Relaxed structures: In0.3125Al0.0625Ga0.625As/In0.125Al0.75Ga0.125As on GaAs(110)

Each layer is strained to the substrate's lattice, and an alloy is one quasirandom cell.

Bulk In0.3125Al0.0625Ga0.625As, strained in its (110) plane (In0.3125Al0.0625Ga0.625As), relaxed in r2SCAN+rVV10:
{"group": "Pm", "cell": {"a": 7.992, "b": 8.312, "c": 11.302, "beta": 90.0}, "sites": [["Al", "1a", 0.0041, 0, 0.004], ["As", "1a", 0.2389, 0, 0.1383], ["As", "1a", 0.2631, 0, 0.6322], ["As", "1a", 0.7378, 0, 0.6164], ["As", "1a", 0.7612, 0, 0.1343], ["As", "1b", 0.2484, 0.5, 0.6243], ["As", "1b", 0.2615, 0.5, 0.1358], ["As", "1b", 0.7371, 0.5, 0.1316], ["As", "1b", 0.7517, 0.5, 0.6085], ["As", "2c", 0.0013, 0.2628, 0.369], ["As", "2c", 0.0117, 0.2374, 0.877], ["As", "2c", 0.4892, 0.2636, 0.879], ["As", "2c", 0.4976, 0.2486, 0.3766], ["Ga", "1a", 0.4944, 0, 0.4945], ["Ga", "1b", 0.0054, 0.5, 0.4934], ["Ga", "1b", 0.4949, 0.5, 0.4942], ["Ga", "1b", 0.4954, 0.5, 0.0037], ["Ga", "2c", 0.2522, 0.2522, 0.7472], ["Ga", "2c", 0.2522, 0.2519, 0.2508], ["Ga", "2c", 0.7469, 0.2521, 0.251], ["In", "1a", 0.0062, 0, 0.4929], ["In", "1a", 0.4969, 0, 0.0023], ["In", "1b", 0.0028, 0.5, 0.0013], ["In", "2c", 0.7489, 0.2528, 0.7457]]}

A superlattice of the two layers (26 Al, 64 As, 24 Ga and 14 In atoms), relaxed in r2SCAN:
128
Lattice="7.9917 0 0 0 11.302 0 0 0 32.9029" pbc="T T T"
As 1.993 4.325 0.879
Ga 0.002 5.724 0.972
As 5.904 9.776 1.001
Ga 3.997 11.255 0.978
Ga 3.996 5.712 1.059
As 2.095 9.768 1.077
In 0.004 11.278 1.076
As 6.005 4.328 1.182
As 4.086 1.357 2.96
In 2.008 2.866 3.019
As 0.008 7.116 2.971
Ga 5.973 2.855 3.149
As 3.997 7.042 3.142
Ga 2.019 8.462 3.144
Ga 5.978 8.454 3.065
As 7.897 1.39 3.243
As 2.098 4.315 5.143
As 5.884 4.149 5.231
Ga 4.036 5.703 5.199
In 7.943 5.714 5.167
As 6.083 9.719 5.173
As 1.907 9.789 5.218
Al 7.954 11.247 5.204
In 4.026 11.271 5.166
As 7.894 1.382 7.171
Ga 5.974 2.847 7.31
In 2.008 2.864 7.266
As 4.011 7.033 7.264
Ga 2.021 8.455 7.297
Ga 5.977 8.452 7.278
As 4.084 1.353 7.373
As 7.983 7.112 7.364
As 1.985 4.397 9.345
Ga 4.032 5.699 9.349
Ga 7.954 5.712 9.348
As 5.905 9.754 9.346
Ga 4.034 11.248 9.347
In 7.972 11.279 9.347
As 6.007 4.238 9.355
As 2.1 9.804 9.351
As 4.083 1.351 11.324
As 7.985 7.114 11.327
Ga 5.974 2.847 11.403
In 2.008 2.863 11.423
As 4.013 7.036 11.429
Ga 2.022 8.454 11.405
Ga 5.979 8.454 11.414
As 7.895 1.379 11.526
As 5.887 4.16 13.478
As 2.099 4.324 13.539
Ga 4.036 5.713 13.494
In 7.945 5.723 13.526
As 6.085 9.714 13.521
As 1.907 9.774 13.49
Al 7.957 11.24 13.491
In 4.025 11.26 13.522
As 7.9 1.393 15.441
Ga 5.978 2.856 15.552
As 4.005 7.028 15.566
Ga 2.017 8.456 15.574
Ga 5.98 8.451 15.63
As 4.092 1.36 15.714
In 2.011 2.868 15.655
As 0 7.101 15.735
In 7.978 0.008 17.627
As 6 4.235 17.594
Al 4.016 5.679 17.637
As 2.099 9.824 17.61
Ga 7.976 5.682 17.721
As 5.898 9.789 17.681
Al 4.016 11.295 17.713
As 1.999 4.323 17.804
Al 5.98 2.861 19.639
Al 2.015 8.473 19.647
As 3.995 1.42 19.715
As 0.001 7.1 19.718
As 3.998 7.063 19.67
Al 5.98 8.473 19.727
As 0.001 1.494 19.763
Al 2.013 2.862 19.758
As 5.987 4.352 21.567
Al 0.018 5.694 21.722
Al 3.98 5.695 21.692
As 2 9.853 21.68
As 5.992 9.901 21.733
Al 0.019 11.291 21.686
Al 3.976 11.295 21.717
As 2.01 4.27 21.754
As 0.088 1.412 23.646
In 5.969 2.881 23.706
As 3.998 7.043 23.733
Al 2.01 8.463 23.725
Al 5.978 8.473 23.741
As 3.898 1.332 23.76
Ga 2.01 2.866 23.757
As 7.987 7.071 23.757
In 0.009 0.001 25.806
As 1.999 4.25 25.789
Ga 0.012 5.692 25.8
Al 3.98 5.696 25.797
As 2.092 9.78 25.788
As 5.894 9.806 25.787
Al 3.978 11.294 25.801
As 5.988 4.318 25.872
As 3.993 1.418 27.808
Al 2.012 2.862 27.815
Al 5.976 2.866 27.837
As 0.007 7.096 27.815
As 3.983 7.066 27.836
Al 2.01 8.474 27.837
Al 5.976 8.476 27.833
As 7.99 1.499 27.928
As 2.011 4.267 29.814
As 5.988 4.34 29.773
Al 0.018 5.689 29.82
Al 3.983 5.688 29.849
As 5.992 9.904 29.843
Al 3.978 11.3 29.821
As 1.999 9.865 29.857
Al 0.017 11.299 29.852
As 0.092 1.408 31.826
Ga 2.016 2.866 31.821
As 7.985 7.088 31.838
Al 5.978 8.472 31.846
As 3.905 1.335 31.865
In 5.974 2.879 31.92
As 4.006 7.049 31.884
Al 2.017 8.465 31.898
